Relaxed point defects in CaGa2O4 (Pna21)

Each is one defect in a periodic cell, named by the atoms that it adds and removes. Nearby atoms may have rearranged, and its site needn't be the most stable one. Unless it was free, the lattice is the bulk crystal's, which may come from another functional.

Sb in place of one Ca atom (Ca15Ga32O64Sb, charge +3), loosely relaxed in r2SCAN:
112
Lattice="0 7.7279 9.1339 0 7.7279 -9.1339 -10.3278 7.7279 0" pbc="T T T"
Ga -6.426 13.898 -7.49
O -4.718 10.215 -7.378
O -8.275 13.763 -7.361
O -3.084 7.998 -6.246
O -1.819 10.528 -6.164
Ga -3.538 9.795 -6.022
Ga -8.993 12.852 -5.877
O -5.619 13.572 -5.858
O -0.442 5.679 -5.771
Ca -1.16 7.615 -4.485
O -4.147 10.648 -4.473
Ca -6.299 11.695 -4.471
O -9.395 16.457 -4.475
O -3.001 5.893 -4.311
O -3.057 13.611 -4.311
Ca -1.811 11.718 -4.199
O -8.163 13.297 -4.233
Ca -7.029 15.306 -4.181
O -9.807 19.272 -3.898
O -4.825 8.012 -3.575
O -10.076 11.346 -3.405
O -4.934 15.64 -3.436
Ga -9.109 17.71 -3.133
Ga -4.162 6.413 -2.967
O -2.096 9.315 -2.984
Ga -3.951 9.507 -3.001
Ga -9.135 9.811 -3.041
O -7.286 10.073 -3.023
O -7.256 17.759 -3.046
Ga -4.199 14.038 -2.924
Ga -9.326 12.909 -2.846
O -0.302 6.449 -2.61
O -5.626 12.907 -2.542
O -2.052 4.095 -1.664
O -2.003 11.815 -1.737
O -7.353 15.226 -1.699
O -7.244 7.681 -1.607
Ga -1.293 2.381 -1.515
Ga -6.546 9.391 -1.463
Ga -1.357 10.107 -1.461
Ga -6.526 16.938 -1.533
O -9.879 17.457 -1.483
Ga -1.564 5.859 -1.396
O -3.259 6.584 -1.4
O -9.919 9.387 -1.428
O -4.773 9.882 -1.359
Ga -1.56 13.582 -1.399
O -4.77 17.508 -1.351
O -3.323 14.151 -1.329
Ga -6.655 13.597 -1.205
O -8.428 12.693 -1.132
Ca -9.29 15.586 -0.217
Ca -9.24 7.575 -0.115
Ca -4.006 3.86 -0.025
Ca -3.943 11.661 -0.004
O -2.101 2.014 0.134
O -7.33 17.383 0.089
O -6.108 5.001 0.21
O -0.908 6.604 0.181
O -2.129 9.697 0.169
O -7.397 10.081 0.224
O -0.988 14.36 0.192
Ca -3.381 7.817 0.461
O -6.405 12.648 0.458
Ca -3.268 15.518 0.456
Ca -8.411 19.328 0.462
Sb -8.284 11.838 0.676
O -5.568 15.182 0.711
O -5.695 7.671 0.804
O -10.292 11.691 0.876
O -0.269 11.738 1.054
Ga -6.119 16.862 1.365
Ga -0.895 2.342 1.461
Ga -6.158 9.282 1.535
O -3.024 5.387 1.643
Ga -1.156 5.454 1.575
Ga -0.97 10.121 1.559
O -9.893 8.857 1.716
O -3.048 13.143 1.714
Ga -1.178 13.215 1.656
O -8.405 13.588 1.713
O -9.892 16.674 1.701
O -4.679 10.313 1.761
Ga -6.557 14.147 1.884
O -8.305 11.221 2.656
O -7.131 16.078 2.749
O -3.209 7.936 2.864
Ga -8.775 9.352 3.044
Ga -8.722 17.093 3.037
O -8.176 18.881 2.987
O -7.035 8.816 3.054
Ga -3.608 9.732 3.15
Ga -3.805 6.202 3.161
O -1.83 10.258 3.164
Ga -3.793 14.019 3.186
O -0.538 5.663 3.291
O -5.602 13.619 3.352
Ga -9.159 12.755 3.453
Ca -1.208 7.73 4.543
O -4.21 10.564 4.704
Ca -6.224 11.713 4.707
O -9.308 16.381 4.65
O -8.107 13.449 4.784
Ca -1.862 11.647 4.95
Ca -6.959 15.385 5
O -2.123 9.283 6.153
Ga -3.969 9.407 6.156
Ga -9.295 13.103 6.196
O -0.482 6.389 6.339
O -5.658 13.095 6.416
O -8.478 13.024 7.812
Ga -6.687 13.639 7.834

Sb in place of one Ca atom (Ca15Ga32O64Sb, charge +1), loosely relaxed in r2SCAN:
112
Lattice="0 7.7279 9.1339 0 7.7279 -9.1339 -10.3278 7.7279 0" pbc="T T T"
Ga -6.406 13.819 -7.534
O -4.641 10.229 -7.401
O -8.281 13.959 -7.419
O -3.121 7.951 -6.248
Ga -3.597 9.729 -5.976
O -1.812 10.3 -5.972
O -0.476 5.864 -5.861
Ga -9.029 13.082 -5.933
O -5.637 13.493 -5.878
Ca -6.358 11.593 -4.555
Ca -1.241 7.706 -4.524
O -9.418 16.463 -4.46
O -4.201 10.574 -4.435
O -3.018 13.576 -4.359
O -8.219 13.41 -4.299
Ca -1.852 11.645 -4.143
Ca -7.004 15.341 -4.134
O -4.793 7.909 -3.641
O -4.833 15.624 -3.576
O -10.001 19.135 -3.608
O -10.091 11.322 -3.336
Ga -4.195 6.291 -2.998
Ga -3.955 9.403 -2.99
Ga -4.169 14.017 -2.979
Ga -9.123 17.639 -3.015
O -7.261 17.692 -2.982
O -2.095 9.344 -2.938
Ga -9.114 9.827 -2.95
O -7.281 10.02 -2.905
Ga -9.377 12.977 -2.927
O -0.486 6.384 -2.774
O -5.612 12.898 -2.756
O -7.082 7.464 -1.801
O -2.006 11.861 -1.655
O -7.197 15.218 -1.669
O -2.092 4.107 -1.623
Ga -1.348 2.414 -1.452
Ga -1.586 5.889 -1.395
O -3.315 6.546 -1.419
Ga -6.484 9.169 -1.429
Ga -1.316 10.136 -1.425
O -8.472 12.845 -1.358
Ga -6.714 13.444 -1.392
Ga -1.529 13.638 -1.405
O -3.263 14.273 -1.402
Ga -6.497 16.929 -1.439
O -9.876 17.317 -1.354
O -8.432 20.456 -1.447
O -9.922 9.432 -1.264
O -4.725 9.731 -1.339
O -4.714 17.428 -1.327
Ca -4.028 3.882 -0.033
Ca -3.97 11.582 -0.017
Ca -9.139 15.457 -0.021
Sb -9.282 7.811 0.072
O -2.123 1.964 0.174
O -6.176 4.892 0.198
O -0.959 6.696 0.166
O -7.354 9.574 0.188
O -2.137 9.728 0.189
O -6.116 12.608 0.173
O -0.884 14.524 0.195
O -7.298 17.35 0.183
Ca -3.302 7.8 0.443
Ca -3.403 15.584 0.426
Ca -8.489 19.247 0.437
Ca -8.411 11.591 0.481
O -5.496 7.538 0.941
O -0.351 11.824 0.949
O -0.297 4.033 0.994
O -5.544 15.272 0.986
Ga -1.017 2.451 1.544
Ga -6.136 9.145 1.544
Ga -0.971 10.189 1.548
O -3.074 5.423 1.65
Ga -1.213 5.525 1.587
O -3.076 13.211 1.602
Ga -1.23 13.273 1.623
Ga -6.384 13.778 1.605
Ga -6.146 16.912 1.559
O -9.858 8.981 1.666
O -8.246 13.841 1.663
O -4.71 10.275 1.775
O -9.84 16.815 1.751
O -3.128 7.961 2.903
O -8.32 11.301 2.892
O -8.345 19.11 2.921
O -7.044 8.86 3.103
Ga -8.757 9.526 3.147
Ga -3.602 9.747 3.148
O -1.865 10.412 3.123
Ga -3.842 13.985 3.15
Ga -3.845 6.25 3.157
Ga -9.021 13.023 3.171
O -7.003 16.755 3.163
Ga -8.772 17.311 3.158
O -0.465 5.817 3.256
O -5.621 13.483 3.264
Ca -1.198 7.692 4.561
Ca -6.341 11.604 4.595
O -4.21 10.557 4.711
O -9.383 16.468 4.706
O -8.171 13.437 4.763
O -3.032 13.56 4.764
Ca -6.97 15.354 4.94
Ca -1.878 11.643 5.012
Ga -3.958 9.391 6.145
Ga -9.337 13.014 6.139
O -2.092 9.317 6.181
O -0.425 6.442 6.375
O -5.584 12.845 6.398
Ga -6.719 13.423 7.731

Sb in place of one Ca atom (Ca15Ga32O64Sb, charge +2, atomic moments summing to 0.9 μB), loosely relaxed in r2SCAN:
112
Lattice="0 7.7279 9.1339 0 7.7279 -9.1339 -10.3278 7.7279 0" pbc="T T T"
Ga -6.397 13.81 -7.519
O -4.708 10.237 -7.365
O -8.257 13.804 -7.416
O -3.104 7.984 -6.213
O -1.853 10.482 -6.078
Ga -3.574 9.779 -5.99
Ga -8.983 12.935 -5.907
O -5.624 13.531 -5.859
O -0.435 5.74 -5.81
Ca -1.18 7.667 -4.532
Ca -6.317 11.676 -4.491
O -4.2 10.6 -4.439
O -9.381 16.461 -4.444
O -8.159 13.391 -4.278
O -3.031 13.588 -4.334
Ca -7.025 15.38 -4.169
Ca -1.83 11.68 -4.149
O -9.933 19.16 -3.706
O -4.845 7.958 -3.558
O -10.009 11.378 -3.54
O -4.872 15.626 -3.544
Ga -4.201 6.34 -2.978
O -2.092 9.326 -2.957
Ga -3.951 9.45 -2.99
Ga -9.122 9.859 -3.018
O -7.26 10.016 -2.98
Ga -9.122 17.658 -3.03
O -7.262 17.724 -2.986
Ga -9.371 12.974 -2.941
Ga -4.164 14.04 -2.949
O -0.39 6.453 -2.684
O -5.569 12.871 -2.619
O -2.002 4.098 -1.671
O -2.027 11.83 -1.671
O -7.27 15.224 -1.681
O -7.23 7.565 -1.585
Ga -1.319 2.369 -1.469
Ga -6.511 16.945 -1.461
Ga -1.584 5.882 -1.402
O -3.331 6.491 -1.384
Ga -6.5 9.27 -1.446
O -9.905 9.483 -1.391
Ga -1.343 10.118 -1.426
Ga -6.696 13.513 -1.351
Ga -1.541 13.603 -1.377
O -3.283 14.243 -1.371
O -9.886 17.37 -1.379
O -4.747 17.487 -1.352
O -8.468 20.582 -1.397
O -4.73 9.78 -1.332
O -8.458 12.771 -1.286
Ca -9.222 15.534 -0.102
Ca -3.99 3.859 -0.015
Ca -9.189 7.671 -0.043
Ca -3.933 11.603 -0.011
O -2.111 2.023 0.179
O -6.113 4.929 0.175
O -0.963 6.683 0.164
O -2.145 9.707 0.192
O -7.294 9.854 0.21
O -0.953 14.402 0.202
O -7.321 17.35 0.154
O -6.342 12.601 0.303
Ca -3.364 7.81 0.447
Ca -3.253 15.523 0.473
Ca -8.449 19.285 0.458
Sb -8.352 11.749 0.561
O -5.494 15.233 0.822
O -5.599 7.602 0.943
O -0.149 4.066 0.985
O -0.3 11.751 1.011
Ga -0.927 2.419 1.523
Ga -6.129 16.864 1.476
O -3.073 5.422 1.646
Ga -1.225 5.533 1.582
Ga -6.124 9.229 1.577
Ga -0.971 10.133 1.563
Ga -1.185 13.226 1.639
O -8.332 13.689 1.567
O -3.055 13.168 1.681
Ga -6.429 13.951 1.701
O -9.878 16.716 1.748
O -9.858 8.989 1.758
O -4.652 10.293 1.754
O -8.326 11.354 2.72
O -3.149 7.956 2.89
O -7.121 16.245 2.899
O -8.197 18.961 2.968
Ga -8.779 9.51 3.125
Ga -8.733 17.174 3.101
Ga -3.829 6.249 3.174
O -7.004 9.034 3.158
Ga -3.587 9.749 3.153
O -1.836 10.344 3.154
Ga -9.085 13.029 3.22
Ga -3.811 13.995 3.18
O -0.507 5.813 3.261
O -5.614 13.527 3.284
Ca -1.206 7.728 4.578
Ca -6.31 11.617 4.609
O -4.216 10.571 4.704
O -8.169 13.433 4.748
O -9.338 16.415 4.689
O -3.014 13.604 4.812
Ca -1.855 11.65 4.982
Ca -6.995 15.36 5.009
Ga -3.977 9.404 6.142
O -2.119 9.307 6.17
Ga -9.341 13.024 6.151
O -5.687 12.999 6.34
O -0.461 6.403 6.365
Ga -6.725 13.499 7.766

Sb in place of one Ca atom (Ca15Ga32O64Sb, charge +3), loosely relaxed in HSE06:
112
Lattice="0 7.7279 9.1339 0 7.7279 -9.1339 -10.3278 7.7279 0" pbc="T T T"
O -8.254 14.279 -7.63
O -4.576 10.237 -7.437
O -3.147 8.006 -6.105
O -0.402 6.07 -5.969
Ga -3.57 9.778 -5.98
O -1.801 10.35 -6.017
Ga -9.004 13.243 -6.018
O -5.649 13.55 -5.968
Ca -6.321 11.638 -4.597
Ca -1.233 7.722 -4.466
O -9.397 16.446 -4.461
O -4.267 10.498 -4.421
O -3.031 13.56 -4.376
O -8.254 13.373 -4.333
Ca -1.812 11.665 -4.169
Ca -6.962 15.316 -4.097
O -9.962 19.082 -3.754
O -4.796 15.611 -3.507
O -10.149 11.16 -3.064
O -5.159 7.959 -3.026
Ga -9.099 9.67 -2.953
Ga -9.108 17.637 -3.029
O -7.249 17.648 -2.997
O -0.553 6.172 -2.856
Ga -4.275 6.322 -2.879
O -2.213 9.303 -2.867
Ga -4.054 9.48 -2.884
O -7.287 9.733 -2.901
Ga -9.373 12.865 -2.934
Ga -4.086 14.024 -2.935
O -5.561 12.934 -2.778
O -1.912 11.883 -1.702
O -7.187 15.193 -1.643
O -8.514 20.199 -1.568
Ga -1.26 2.365 -1.477
O -2.103 4.024 -1.547
Ga -1.384 13.653 -1.466
Ga -6.482 16.904 -1.456
Ga -1.581 5.799 -1.39
Ga -6.438 8.955 -1.446
Ga -1.349 10.135 -1.423
O -8.383 12.737 -1.434
Ga -6.678 13.431 -1.416
O -3.103 14.303 -1.394
O -9.911 17.315 -1.395
O -3.321 6.417 -1.346
O -4.701 17.41 -1.304
O -7.629 7.328 -1.225
O -9.808 9.158 -1.242
O -4.844 9.876 -1.249
Ca -4.021 3.924 -0.041
Ca -3.948 11.614 0.043
Ca -9.133 15.494 0.006
O -1.966 1.833 0.145
O -0.913 6.637 0.128
Sb -9.015 7.917 0.143
O -0.379 14.504 0.052
O -6.234 4.869 0.213
O -7.472 9.385 0.236
O -2.161 9.748 0.2
O -6.076 12.654 0.173
O -7.281 17.349 0.15
Ca -8.677 19.067 0.337
Ca -3.49 15.677 0.37
Ca -3.198 7.749 0.47
Ca -8.355 11.602 0.479
O -5.447 7.611 0.818
O -0.455 11.892 0.918
O -0.245 3.996 0.987
O -5.561 15.339 1.056
Ga -0.964 2.417 1.53
Ga -6.338 6.165 1.496
Ga -1.142 13.434 1.544
Ga -6.134 17.008 1.538
Ga -1.178 5.478 1.566
Ga -6.097 9.142 1.586
Ga -1.048 10.282 1.568
O -2.981 13.418 1.559
Ga -6.369 13.814 1.59
O -3.04 5.467 1.66
O -9.761 8.974 1.662
O -8.221 13.841 1.653
O -9.826 17.01 1.67
O -4.771 10.351 1.861
O -8.391 19.285 2.761
O -3.17 8.001 2.911
O -8.255 11.282 2.874
O -7.012 8.794 3.108
O -1.911 10.488 3.146
Ga -8.997 12.991 3.134
Ga -3.81 14.032 3.145
O -7 16.987 3.146
Ga -8.786 17.475 3.099
O -0.424 5.814 3.206
Ga -3.836 6.272 3.161
Ga -8.695 9.521 3.186
Ga -3.623 9.781 3.191
O -5.596 13.561 3.255
Ca -1.181 7.686 4.511
Ca -6.309 11.63 4.595
O -9.398 16.535 4.579
O -8.154 13.465 4.713
Ca -6.966 15.384 4.718
O -4.194 10.564 4.777
O -3.157 13.632 4.844
Ca -1.932 11.667 5.1
Ga -9.337 12.949 6.025
O -0.387 6.392 6.238
O -2.056 9.292 6.181
Ga -3.917 9.374 6.183
O -5.739 12.961 6.413
Ga -6.899 13.251 7.766

Sb in place of one Ca atom (Ca15Ga32O64Sb, charge +2, atomic moments summing to 0.9 μB), loosely relaxed in HSE06:
112
Lattice="0 7.7279 9.1339 0 7.7279 -9.1339 -10.3278 7.7279 0" pbc="T T T"
O -8.238 14.092 -7.513
O -4.634 10.235 -7.399
O -3.155 7.972 -6.157
Ga -3.593 9.749 -5.978
O -1.822 10.328 -5.996
Ga -8.988 13.174 -5.99
O -0.409 5.987 -5.937
O -5.615 13.502 -5.93
Ca -6.329 11.643 -4.559
Ca -1.224 7.699 -4.486
O -9.425 16.475 -4.467
O -4.233 10.537 -4.427
O -3.018 13.559 -4.368
O -8.213 13.442 -4.336
Ca -1.849 11.634 -4.139
Ca -6.98 15.358 -4.113
O -10 19.108 -3.653
O -4.81 15.612 -3.562
O -4.962 7.923 -3.364
O -10.059 11.295 -3.351
Ga -4.009 9.432 -2.95
Ga -9.111 9.797 -2.984
Ga -9.347 12.952 -2.96
Ga -4.124 14.025 -2.964
Ga -9.13 17.633 -3.016
O -7.275 17.675 -2.978
Ga -4.207 6.302 -2.95
O -2.163 9.335 -2.895
O -7.284 9.904 -2.908
O -0.494 6.295 -2.798
O -5.574 12.922 -2.757
O -7.186 15.209 -1.65
O -2.036 4.038 -1.578
O -1.97 11.875 -1.643
O -7.38 7.44 -1.484
O -8.458 20.346 -1.502
Ga -1.346 2.331 -1.429
Ga -1.554 5.823 -1.388
O -3.291 6.45 -1.39
Ga -6.497 9.117 -1.424
Ga -1.337 10.138 -1.416
O -8.406 12.759 -1.426
Ga -6.691 13.443 -1.405
Ga -1.462 13.65 -1.435
O -3.173 14.319 -1.424
Ga -6.501 16.924 -1.441
O -9.912 17.301 -1.381
O -9.879 9.318 -1.287
O -4.798 9.781 -1.302
O -4.725 17.44 -1.339
Ca -4.026 3.886 -0.019
Ca -3.96 11.578 0.024
Ca -9.148 15.504 0.012
O -0.922 6.655 0.148
Sb -9.109 7.921 0.081
O -0.664 14.514 0.108
O -2.064 1.871 0.195
O -6.183 4.9 0.188
O -7.448 9.468 0.222
O -2.15 9.735 0.202
O -6.092 12.63 0.167
O -7.292 17.362 0.173
Ca -3.244 7.759 0.447
Ca -3.431 15.571 0.426
Ca -8.542 19.2 0.407
Ca -8.399 11.624 0.485
O -5.463 7.58 0.916
O -0.288 4.006 0.985
O -0.368 11.847 0.96
O -5.552 15.3 0.998
Ga -0.994 2.434 1.55
Ga -6.145 16.939 1.549
Ga -1.189 5.5 1.576
Ga -6.353 6.118 1.554
Ga -6.125 9.138 1.583
Ga -1.009 10.236 1.564
O -3.003 13.322 1.574
Ga -1.158 13.355 1.571
Ga -6.363 13.792 1.593
O -3.045 5.447 1.656
O -9.796 9.004 1.653
O -8.217 13.835 1.656
O -9.849 16.905 1.736
O -4.754 10.309 1.82
O -3.143 7.981 2.91
O -8.313 11.306 2.885
O -8.342 19.191 2.871
O -7.041 8.858 3.117
O -1.911 10.469 3.119
O -7.027 16.802 3.134
Ga -8.778 17.391 3.131
O -0.427 5.832 3.214
Ga -3.825 6.261 3.16
Ga -8.736 9.543 3.171
Ga -3.617 9.759 3.163
Ga -8.999 13.024 3.155
O -5.58 13.488 3.234
Ga -3.806 13.986 3.151
Ca -1.176 7.669 4.542
Ca -6.317 11.621 4.6
O -9.382 16.495 4.649
O -4.211 10.546 4.737
O -8.167 13.449 4.747
O -3.072 13.571 4.799
Ca -7.004 15.379 4.863
Ca -1.885 11.631 5.057
Ga -9.339 12.971 6.09
O -2.085 9.3 6.189
Ga -3.951 9.376 6.155
O -0.407 6.399 6.305
O -5.662 12.936 6.388
Ga -6.798 13.36 7.737

Sb in place of one Ca atom (Ca15Ga32O64Sb, charge +1), loosely relaxed in HSE06:
112
Lattice="0 7.7279 9.1339 0 7.7279 -9.1339 -10.3278 7.7279 0" pbc="T T T"
Ga -6.391 13.83 -7.533
O -4.654 10.212 -7.39
O -8.252 13.922 -7.416
O -3.123 7.951 -6.233
Ga -3.605 9.719 -5.976
O -1.839 10.32 -5.991
O -0.447 5.875 -5.885
Ga -9.007 13.082 -5.931
O -5.609 13.481 -5.896
Ca -1.227 7.682 -4.513
Ca -6.346 11.618 -4.532
O -9.439 16.49 -4.482
O -4.217 10.554 -4.441
O -3.023 13.561 -4.35
O -8.224 13.429 -4.294
Ca -1.856 11.624 -4.138
Ca -7.004 15.361 -4.129
O -4.785 7.899 -3.639
O -4.835 15.613 -3.569
O -10.008 19.145 -3.601
O -10.09 11.328 -3.332
Ga -4.181 6.294 -2.996
Ga -3.968 9.397 -2.999
Ga -9.13 9.833 -2.956
Ga -4.16 14.023 -2.972
Ga -9.146 17.643 -3.029
O -7.289 17.677 -2.988
O -2.114 9.361 -2.939
O -7.305 10.005 -2.901
Ga -9.373 12.974 -2.926
O -0.493 6.351 -2.769
O -5.608 12.927 -2.747
O -7.056 7.473 -1.806
O -7.198 15.228 -1.653
O -2.096 4.095 -1.598
O -2.005 11.857 -1.633
O -8.406 20.453 -1.469
Ga -1.385 2.396 -1.444
Ga -1.585 5.871 -1.391
O -3.294 6.554 -1.432
Ga -6.493 9.179 -1.426
O -4.743 9.747 -1.367
Ga -1.331 10.128 -1.423
O -8.453 12.834 -1.374
Ga -6.713 13.46 -1.391
Ga -1.528 13.626 -1.415
O -3.237 14.293 -1.416
Ga -6.523 16.943 -1.438
O -9.902 17.303 -1.385
O -4.746 17.447 -1.355
O -9.96 9.399 -1.284
Ca -4.048 3.867 -0.012
Ca -3.983 11.557 0.004
Ca -9.156 15.484 -0.005
Sb -9.322 7.832 0.059
O -2.121 1.936 0.183
O -6.16 4.922 0.189
O -0.947 6.67 0.16
O -7.332 9.606 0.186
O -2.127 9.71 0.194
O -6.102 12.637 0.166
O -0.851 14.514 0.177
O -7.296 17.381 0.185
Ca -3.412 15.563 0.439
Ca -8.477 19.289 0.449
Ca -3.296 7.778 0.452
Ca -8.406 11.613 0.484
O -0.299 4.019 0.999
O -5.486 7.552 0.964
O -0.347 11.82 0.96
O -5.547 15.286 0.998
Ga -1.029 2.456 1.544
Ga -6.147 9.148 1.548
Ga -1.199 5.515 1.585
Ga -0.978 10.194 1.553
O -3.045 13.239 1.596
Ga -1.206 13.273 1.619
Ga -6.372 13.788 1.603
Ga -6.163 16.914 1.561
O -3.053 5.434 1.657
O -9.868 8.985 1.654
O -8.226 13.827 1.665
O -4.709 10.25 1.778
O -9.846 16.836 1.761
O -3.124 7.956 2.92
O -8.332 11.299 2.889
O -8.343 19.102 2.951
O -7.056 8.86 3.094
Ga -8.755 9.529 3.137
Ga -3.603 9.736 3.144
O -1.884 10.421 3.11
O -7.026 16.728 3.149
O -0.439 5.829 3.232
Ga -3.829 6.245 3.162
Ga -9.005 13.026 3.168
O -5.588 13.462 3.236
Ga -3.82 13.98 3.151
Ga -8.778 17.313 3.164
Ca -1.187 7.668 4.571
Ca -6.324 11.623 4.613
O -4.223 10.535 4.7
O -9.402 16.482 4.706
O -8.173 13.448 4.759
O -3.032 13.544 4.766
Ca -1.882 11.619 5.017
Ca -6.966 15.37 4.954
Ga -3.981 9.385 6.136
Ga -9.325 13.007 6.136
O -2.119 9.326 6.182
O -0.418 6.415 6.38
O -5.575 12.869 6.399
Ga -6.71 13.44 7.728
